Relaxed structures: Fm-3m Na2Te(111) on I4/mcm RbN3(001)

5 cells of Na2Te(111) on 3 of RbN3(001), with [1-21] along [1-10]; the film is strained by +3.9% and +0.0% in the plane and −1.1% along its normal. The learned potential PET-MAD placed the film on the substrate, for up to three pairs of terminations. DFT then relaxed up to 6 Å on each side of the interface, with the rest of the substrate held and the rest of the film rigid, and the same atoms of each slab alone.

The interface (90 N, 50 Na, 30 Rb and 25 Te atoms), relaxed in r2SCAN+rVV10:
195
Lattice="6.255 6.255 0 -12.51 6.255 0 0 0 51.2" pbc="T T F"
N -8.534 5.418 6.515
N -2.279 5.418 6.515
N 3.976 5.418 6.515
N -9.368 6.248 6.509
N -3.113 6.248 6.509
N 3.142 6.248 6.509
N -10.204 7.075 6.511
N -3.949 7.075 6.511
N 2.306 7.075 6.511
Rb -3.122 3.125 8.039
Rb -12.501 6.254 8.043
Rb -6.246 6.254 8.043
Rb 0.009 6.254 8.043
Rb -9.377 9.38 8.039
Rb -3.122 9.38 8.039
N 0.837 2.294 9.933
N -6.249 3.126 9.946
N 0.006 3.126 9.946
N -7.081 3.956 9.947
N -0.826 3.956 9.947
N -10.21 5.416 9.878
N -3.955 5.416 9.878
N 2.3 5.416 9.878
N -9.382 6.25 9.872
N -3.127 6.25 9.872
N 3.128 6.25 9.872
N -8.554 7.083 9.875
N -2.299 7.083 9.875
N 3.957 7.083 9.875
N -5.418 8.549 9.933
N 0.837 8.549 9.933
N -6.249 9.381 9.946
N -7.081 10.211 9.947
Rb 0 0 11.794
Rb -3.128 3.127 11.794
Rb 3.128 3.127 11.794
Rb -6.255 6.255 11.794
Rb 0 6.255 11.794
Rb -3.128 9.383 11.794
N -0.836 2.291 13.633
N -6.255 3.127 13.633
N 0 3.127 13.633
N -5.419 3.964 13.633
N 0.836 3.964 13.633
N -8.546 5.419 13.633
N -2.291 5.419 13.633
N 3.964 5.419 13.633
N -9.383 6.255 13.633
N -3.127 6.255 13.633
N 3.128 6.255 13.633
N -10.219 7.091 13.633
N -3.964 7.091 13.633
N 2.291 7.091 13.633
N -7.091 8.546 13.633
N -0.836 8.546 13.633
N -6.255 9.383 13.633
N -5.419 10.219 13.633
Rb 0 0 15.472
Rb -3.128 3.127 15.472
Rb 3.128 3.127 15.472
Rb -6.255 6.255 15.472
Rb 0 6.255 15.472
Rb -3.128 9.383 15.472
N 0.836 2.291 17.311
N -6.255 3.127 17.311
N 0 3.127 17.311
N -7.091 3.964 17.311
N -0.836 3.964 17.311
N -10.219 5.419 17.311
N -3.964 5.419 17.311
N 2.291 5.419 17.311
N -9.383 6.255 17.311
N -3.127 6.255 17.311
N 3.128 6.255 17.311
N -8.546 7.091 17.311
N -2.291 7.091 17.311
N 3.964 7.091 17.311
N -5.419 8.546 17.311
N 0.836 8.546 17.311
N -6.255 9.383 17.311
N -7.091 10.219 17.311
Rb -3.11 3.112 19.033
Rb 0.008 6.25 19.151
Rb -6.28 6.313 19.197
Rb -9.377 9.339 19.195
Rb -3.148 9.413 19.235
Rb -6.239 12.459 19.227
N -5.47 3.912 20.78
N -2.284 5.529 20.878
N -0.048 9.347 20.946
N 3.894 5.299 20.997
N 3.075 6.142 20.981
N -3.116 6.354 20.998
N 2.257 6.99 20.969
N -10.155 7.059 20.97
N -0.795 2.17 21.097
N 0.015 3.028 21.121
N 0.82 3.884 21.148
N -8.501 5.39 21.13
N -9.329 6.227 21.051
N -3.95 7.175 21.12
N -0.876 8.533 21.115
N -6.32 9.36 21.249
N -5.544 10.248 21.209
N -7.095 8.476 21.294
Rb -3.171 3.179 22.389
Rb -5.883 5.903 22.975
Rb -0.033 6.219 22.981
Rb -9.487 9.087 23.113
Rb 5.629 6.173 23.219
Rb -3.357 9.737 23.151
N 2.691 5.497 24.224
N -3.15 5.223 24.277
N -10.492 6.206 24.29
N -2.751 6.327 24.333
N -9.326 6.351 24.362
N -8.169 6.517 24.429
N 2.551 6.661 24.364
N -2.327 7.42 24.38
N 2.39 7.812 24.508
Na -2.914 3.481 26.139
Na -1.508 8.425 26.443
Na -6.729 7.239 26.453
Na 2.328 4.831 26.592
Na -11.399 6.074 26.595
Te -5.752 4.369 27.244
Te -4.46 9.33 27.159
Te -0.613 5.574 27.257
Te 4.492 6.895 27.333
Te -9.436 8.243 27.428
Na -3.58 6.391 28.283
Na 1.479 7.744 28.31
Na 0.17 2.774 28.368
Na -8.591 5.183 28.356
Na -7.271 10.247 28.368
Na -5.67 4.362 30.401
Na -0.647 5.621 30.399
Na 4.369 6.872 30.439
Na -4.415 9.344 30.383
Na -9.421 8.138 30.488
Te 0.194 2.714 31.46
Te -8.563 5.216 31.46
Te -3.559 6.467 31.46
Te 1.445 7.718 31.46
Te -7.312 10.22 31.46
Na -2.713 3.56 32.472
Na 2.291 4.811 32.472
Na -11.47 6.062 32.472
Na -6.466 7.313 32.472
Na -1.462 8.564 32.472
Na 0.187 2.701 34.573
Na -8.57 5.203 34.573
Na -3.566 6.454 34.573
Na 1.438 7.705 34.573
Na -7.319 10.207 34.573
Te -2.725 3.548 35.586
Te 2.279 4.799 35.586
Te -11.482 6.05 35.586
Te -6.478 7.301 35.586
Te -1.474 8.552 35.586
Na -5.632 4.394 36.598
Na -0.628 5.645 36.598
Na 4.376 6.896 36.598
Na -9.385 8.147 36.598
Na -4.381 9.398 36.598
Na -2.732 3.535 38.699
Na 2.272 4.786 38.699
Na -11.489 6.037 38.699
Na -6.485 7.288 38.699
Na -1.481 8.539 38.699
Te -5.644 4.382 39.712
Te -0.64 5.633 39.712
Te 4.364 6.884 39.712
Te -9.397 8.135 39.712
Te -4.393 9.386 39.712
Na 0.208 2.728 40.728
Na -8.549 5.23 40.728
Na -3.544 6.481 40.728
Na 1.46 7.732 40.728
Na -7.298 10.234 40.728
Na -5.64 4.378 42.808
Na -0.636 5.629 42.808
Na 4.368 6.88 42.808
Na -9.393 8.131 42.808
Na -4.389 9.382 42.808
Te 0.201 2.719 43.869
Te -8.556 5.221 43.869
Te -3.552 6.471 43.869
Te 1.452 7.723 43.869
Te -7.305 10.225 43.869
Na -2.705 3.567 44.654
Na 2.299 4.818 44.654
Na -11.462 6.069 44.654
Na -6.458 7.32 44.654
Na -1.454 8.571 44.654

The strained slab of Fm-3m Na2Te(111) alone (50 Na and 25 Te atoms), relaxed in r2SCAN+rVV10:
75
Lattice="6.255 6.255 0 -12.51 6.255 0 0 0 32" pbc="T T F"
Na -2.733 3.532 6.929
Na 2.271 4.783 6.929
Na -11.49 6.034 6.929
Na -6.486 7.285 6.929
Na -1.482 8.536 6.929
Te -5.637 4.379 7.718
Te -0.633 5.63 7.718
Te 4.371 6.881 7.718
Te -9.39 8.132 7.718
Te -4.386 9.383 7.718
Na 0.206 2.716 8.778
Na -8.551 5.218 8.778
Na -3.547 6.469 8.778
Na 1.457 7.72 8.778
Na -7.3 10.222 8.778
Na -5.651 4.362 10.857
Na -0.647 5.613 10.857
Na 4.357 6.864 10.857
Na -9.404 8.115 10.857
Na -4.4 9.366 10.857
Te 0.201 2.71 11.877
Te -8.556 5.212 11.877
Te -3.552 6.463 11.877
Te 1.452 7.714 11.877
Te -7.305 10.216 11.877
Na -2.706 3.556 12.889
Na 2.298 4.807 12.889
Na -11.463 6.058 12.889
Na -6.459 7.309 12.889
Na -1.455 8.56 12.889
Na 0.194 2.697 14.99
Na -8.563 5.199 14.99
Na -3.559 6.45 14.99
Na 1.445 7.701 14.99
Na -7.312 10.203 14.99
Te -2.718 3.544 16.003
Te 2.286 4.795 16.003
Te -11.475 6.046 16.003
Te -6.471 7.297 16.003
Te -1.467 8.548 16.003
Na -5.625 4.39 17.015
Na -0.621 5.641 17.015
Na 4.383 6.892 17.015
Na -9.378 8.143 17.015
Na -4.374 9.394 17.015
Na -2.725 3.531 19.116
Na 2.279 4.782 19.116
Na -11.482 6.033 19.116
Na -6.478 7.284 19.116
Na -1.474 8.535 19.116
Te -5.637 4.378 20.129
Te -0.633 5.629 20.129
Te 4.371 6.88 20.129
Te -9.39 8.131 20.129
Te -4.386 9.382 20.129
Na 0.215 2.724 21.145
Na -8.542 5.226 21.145
Na -3.538 6.477 21.145
Na 1.466 7.728 21.145
Na -7.291 10.23 21.145
Na -5.634 4.374 23.225
Na -0.63 5.625 23.225
Na 4.374 6.876 23.225
Na -9.387 8.127 23.225
Na -4.383 9.378 23.225
Te 0.208 2.715 24.286
Te -8.549 5.217 24.286
Te -3.545 6.468 24.286
Te 1.459 7.719 24.286
Te -7.298 10.221 24.286
Na -2.698 3.564 25.071
Na 2.306 4.815 25.071
Na -11.455 6.066 25.071
Na -6.451 7.317 25.071
Na -1.447 8.568 25.071

The interface (90 N, 50 Na, 30 Rb and 25 Te atoms), relaxed in r2SCAN+rVV10:
195
Lattice="6.255 6.255 0 -12.51 6.255 0 0 0 51.84" pbc="T T F"
Rb -6.251 6.223 6.813
Rb 0.005 6.223 6.813
Rb -6.25 12.478 6.813
N 0.771 2.215 8.411
N 0.012 3.112 8.441
N -10.267 5.487 8.444
N -4.012 5.487 8.444
N 2.243 5.487 8.444
N -9.376 6.253 8.437
N -3.121 6.253 8.437
N 3.134 6.253 8.437
N -8.484 7.018 8.432
N -2.229 7.018 8.432
N 4.026 7.018 8.432
N -5.484 8.47 8.411
N 0.771 8.47 8.411
N -6.243 9.367 8.441
N 0.013 9.367 8.441
N -7.003 4.008 8.47
N -0.748 4.008 8.47
N -7.003 10.263 8.47
Rb -3.128 3.127 10.166
Rb 3.127 3.127 10.166
Rb -3.128 9.382 10.166
Rb 0.002 0.003 10.394
Rb -6.254 6.258 10.394
Rb 0.002 6.258 10.394
N -0.836 2.291 12.172
N -6.255 3.127 12.172
N 0 3.127 12.172
N -5.419 3.964 12.172
N 0.836 3.964 12.172
N -8.546 5.419 12.172
N -2.291 5.419 12.172
N 3.964 5.419 12.172
N -9.383 6.255 12.172
N -3.127 6.255 12.172
N 3.128 6.255 12.172
N -10.219 7.091 12.172
N -3.964 7.091 12.172
N 2.291 7.091 12.172
N -7.091 8.546 12.172
N -0.836 8.546 12.172
N -6.255 9.383 12.172
N -5.419 10.219 12.172
Rb 0 0 14.011
Rb -3.128 3.127 14.011
Rb 3.128 3.127 14.011
Rb -6.255 6.255 14.011
Rb 0 6.255 14.011
Rb -3.128 9.383 14.011
N 0.836 2.291 15.85
N -6.255 3.127 15.85
N 0 3.127 15.85
N -7.091 3.964 15.85
N -0.836 3.964 15.85
N -10.219 5.419 15.85
N -3.964 5.419 15.85
N 2.291 5.419 15.85
N -9.383 6.255 15.85
N -3.127 6.255 15.85
N 3.128 6.255 15.85
N -8.546 7.091 15.85
N -2.291 7.091 15.85
N 3.964 7.091 15.85
N -5.419 8.546 15.85
N 0.836 8.546 15.85
N -6.255 9.383 15.85
N -7.091 10.219 15.85
Rb 0 0 17.69
Rb -3.128 3.127 17.69
Rb 3.128 3.127 17.69
Rb -6.255 6.255 17.69
Rb 0 6.255 17.69
Rb -3.128 9.383 17.69
N -5.452 3.952 19.509
N -8.564 5.413 19.491
N -9.395 6.245 19.501
N -10.227 7.08 19.516
N 2.298 7.077 19.528
N -7.1 8.525 19.527
N -6.266 9.358 19.5
N -0.012 9.355 19.541
N -5.434 10.188 19.474
N -0.839 2.283 19.58
N 0.002 3.108 19.589
N 0.842 3.932 19.597
N -2.268 5.414 19.578
N 3.944 5.394 19.578
N -3.12 6.227 19.592
N 3.122 6.235 19.551
N -3.972 7.04 19.605
N -0.823 8.504 19.574
Rb -3.187 3.138 21.337
Rb -6.26 12.46 21.341
Rb -6.338 6.246 21.376
Rb 0.123 6.191 21.457
Rb -9.345 9.314 21.474
Rb -3.136 9.257 21.545
N -9.887 5.642 22.627
N -6.656 9.91 22.783
N -6.812 3.666 22.855
N -2.255 6.781 23.001
N -4.068 5.288 23.147
N -3.162 6.037 23.075
N -9.243 6.477 23.139
N 0.27 9.146 23.148
N 0.834 2.068 23.404
N -0.137 2.728 23.445
N 1.108 8.36 23.436
N -5.947 9.194 23.385
N -1.111 3.392 23.483
N 2.35 4.992 23.695
N -8.596 7.322 23.653
N 3.178 5.778 23.979
N -5.215 8.489 23.987
N 4.01 6.563 24.269
Na -3.199 2.599 24.894
Rb -6.409 5.777 24.947
Rb -5.468 11.865 24.896
Rb -0.481 5.785 25.173
Na -9.779 8.954 25.181
Na -4.384 8.578 26.303
Na 4.306 6.303 26.787
Te -7.344 9.664 27.316
Te 0.278 2.07 27.351
Te -3.692 5.749 27.409
Te -8.614 4.374 27.493
Te 1.581 7.226 27.613
Na -5.72 3.704 28.155
Na -2.408 3.083 28.493
Na 2.198 4.173 28.477
Na -6.886 6.853 28.49
Na -1.571 7.644 28.477
Na -5.097 11.728 28.51
Na 0.2 2.021 30.53
Na -7.355 9.628 30.507
Na -8.639 4.496 30.604
Na -3.634 5.829 30.577
Na 1.462 7.038 30.653
Te -2.741 2.899 31.605
Te 2.263 4.15 31.605
Te -6.494 6.652 31.605
Te -1.49 7.903 31.605
Te -5.243 11.656 31.605
Na -5.649 3.745 32.617
Na -0.645 4.996 32.617
Na 4.359 6.247 32.617
Na -9.402 7.498 32.617
Na -4.398 8.749 32.617
Na -2.749 2.886 34.718
Na 2.256 4.137 34.718
Na -6.502 6.639 34.718
Na -1.498 7.89 34.718
Na -5.251 11.643 34.718
Te -5.66 3.733 35.731
Te -0.656 4.984 35.731
Te 4.348 6.235 35.731
Te -9.413 7.486 35.731
Te -4.409 8.737 35.731
Na 0.189 2.077 36.743
Na -8.568 4.579 36.743
Na -3.564 5.83 36.743
Na 1.44 7.081 36.743
Na -7.317 9.583 36.743
Na -5.668 3.72 38.844
Na -0.663 4.971 38.844
Na 4.341 6.222 38.844
Na -9.421 7.473 38.844
Na -4.417 8.724 38.844
Te 0.178 2.065 39.857
Te -8.579 4.567 39.857
Te -3.575 5.818 39.857
Te 1.429 7.069 39.857
Te -7.328 9.571 39.857
Na -2.727 2.913 40.873
Na 2.277 4.164 40.873
Na -6.48 6.666 40.873
Na -1.476 7.917 40.873
Na -5.229 11.67 40.873
Na 0.181 2.061 42.952
Na -8.576 4.563 42.952
Na -3.572 5.814 42.952
Na 1.432 7.065 42.952
Na -7.325 9.567 42.952
Te -2.734 2.904 44.014
Te 2.27 4.155 44.014
Te -6.487 6.657 44.014
Te -1.483 7.908 44.014
Te -5.236 11.661 44.014
Na -5.641 3.753 44.799
Na -0.637 5.004 44.799
Na 4.367 6.255 44.799
Na -9.394 7.506 44.799
Na -4.39 8.757 44.799
